Relaxed structures: P-43m Cu3TaS4(110) on Fm-3m CaF2(110)

1 cell of Cu3TaS4(110) on 2 of CaF2(110), with [001] along [001]; the film is strained by −0.4% and −0.4% in the plane and +0.4% along its normal. The learned potential PET-MAD placed the film on the substrate, for up to three pairs of terminations. DFT then relaxed up to 6 Å on each side of the interface, with the rest of the substrate held and the rest of the film rigid, and the same atoms of each slab alone.

The interface (20 Ca, 15 Cu, 40 F, 20 S and 5 Ta atoms), relaxed in r2SCAN+rVV10:
100
Lattice="0 5.4269 0 -7.6747 0 0 0 0 51.84" pbc="T T F"
F -7.672 1.426 6.665
F -3.835 1.426 6.665
F -7.671 4 6.673
F -3.834 4 6.673
Ca -5.753 2.713 6.852
Ca -1.916 2.713 6.852
Ca -7.673 0 8.524
Ca -3.836 0 8.524
F -5.754 1.349 8.627
F -1.917 1.349 8.627
F -5.754 4.078 8.629
F -1.916 4.078 8.629
F -7.673 1.355 10.51
F -3.836 1.355 10.51
Ca -5.755 2.713 10.546
Ca -1.918 2.713 10.546
F -7.674 4.071 10.511
F -3.836 4.071 10.511
Ca -3.837 0 12.44
Ca 0 0 12.44
F -5.756 1.357 12.44
F -1.919 1.357 12.44
F -5.756 4.07 12.44
F -1.919 4.07 12.44
F -3.837 1.357 14.359
F 0 1.357 14.359
Ca -5.756 2.713 14.359
Ca -1.919 2.713 14.359
F -3.837 4.07 14.359
F 0 4.07 14.359
Ca -3.837 0 16.278
Ca 0 0 16.278
F -5.756 1.357 16.278
F -1.919 1.357 16.278
F -5.756 4.07 16.278
F -1.919 4.07 16.278
F -3.837 1.357 18.196
F 0 1.357 18.196
Ca -5.756 2.713 18.196
Ca -1.919 2.713 18.196
F -3.837 4.07 18.196
F 0 4.07 18.196
F -5.731 1.342 20.142
F -1.937 1.374 20.106
F -5.759 4.063 20.095
F -1.932 4.076 20.117
Ca -3.83 5.42 20.113
Ca -0.008 5.42 20.087
F -0.058 1.335 21.981
F -3.89 4.007 21.995
F -0.006 4.04 21.955
F -3.727 1.302 22.129
Ca -5.779 2.667 22.065
Ca -1.912 2.755 22.085
F -5.875 4.079 23.84
F -1.954 4.368 23.793
Ca -7.643 5.415 23.804
F -5.786 1.252 23.858
Ca -4.008 5.299 23.869
F -1.528 1.61 24.218
S -4.055 3.121 25.94
Cu -2.299 1.738 25.971
S -6.055 0.374 27.771
S -2.276 0.423 27.777
Ta -4.217 1.74 27.757
Cu -4.163 4.462 27.858
Cu -6.128 1.668 29.697
Cu -2.305 1.723 29.721
S -4.219 3.026 29.681
S -0.367 3.037 29.756
S -6.16 0.379 31.641
S -2.25 0.364 31.643
Ta -0.368 1.704 31.64
Cu -0.368 4.415 31.643
S -0.357 3.025 33.533
Cu -6.119 1.693 33.576
Cu -2.279 1.695 33.575
S -4.194 3.027 33.619
S -6.087 0.364 35.513
S -2.323 0.379 35.51
Ta -4.205 1.704 35.509
Cu -4.206 4.415 35.513
Cu -6.117 1.695 37.445
Cu -2.281 1.693 37.445
S -4.194 3.025 37.402
S -0.357 3.027 37.488
S -6.16 0.379 39.379
S -2.25 0.364 39.382
Ta -0.368 1.704 39.378
Cu -0.368 4.415 39.382
Cu -6.143 1.631 41.343
Cu -2.34 1.744 41.266
S -0.373 3.029 41.262
S -4.256 3.008 41.392
S -2.259 0.382 43.13
Cu -4.132 4.424 43.218
S -6.027 0.338 43.256
Ta -4.21 1.711 43.305
Cu -2.076 1.943 44.688
S -3.872 3.131 45.131

The strained slab of P-43m Cu3TaS4(110) alone (15 Cu, 20 S and 5 Ta atoms), relaxed in r2SCAN+rVV10:
40
Lattice="0 5.4269 0 -7.6747 0 0 0 0 33.6" pbc="T T F"
S -3.91 3.089 7.174
Cu -2.111 1.878 7.58
S -6.054 0.326 9.033
Ta -4.224 1.69 9.016
Cu -4.154 4.403 9.085
S -2.276 0.358 9.179
S -4.27 2.995 10.932
Cu -6.154 1.614 10.958
Cu -2.361 1.714 11.043
S -0.393 3.005 11.046
S -2.268 0.337 12.933
S -6.178 0.351 12.931
Ta -0.386 1.676 12.93
Cu -0.387 4.388 12.934
S -0.375 2.998 14.823
Cu -6.137 1.665 14.866
Cu -2.298 1.668 14.865
S -4.212 2.999 14.909
S -6.105 0.337 16.803
S -2.341 0.351 16.8
Ta -4.223 1.676 16.799
Cu -4.224 4.388 16.803
Cu -6.135 1.668 18.735
Cu -2.299 1.665 18.735
S -4.212 2.998 18.692
S -0.375 2.999 18.779
S -2.268 0.337 20.672
S -6.178 0.351 20.669
Ta -0.386 1.676 20.669
Cu -0.387 4.388 20.672
Cu -6.161 1.603 22.633
Cu -2.358 1.716 22.556
S -0.392 3.002 22.552
S -4.274 2.98 22.682
S -2.277 0.354 24.42
S -6.045 0.31 24.547
Cu -4.15 4.396 24.508
Ta -4.228 1.683 24.595
Cu -2.094 1.915 25.978
S -3.89 3.103 26.421
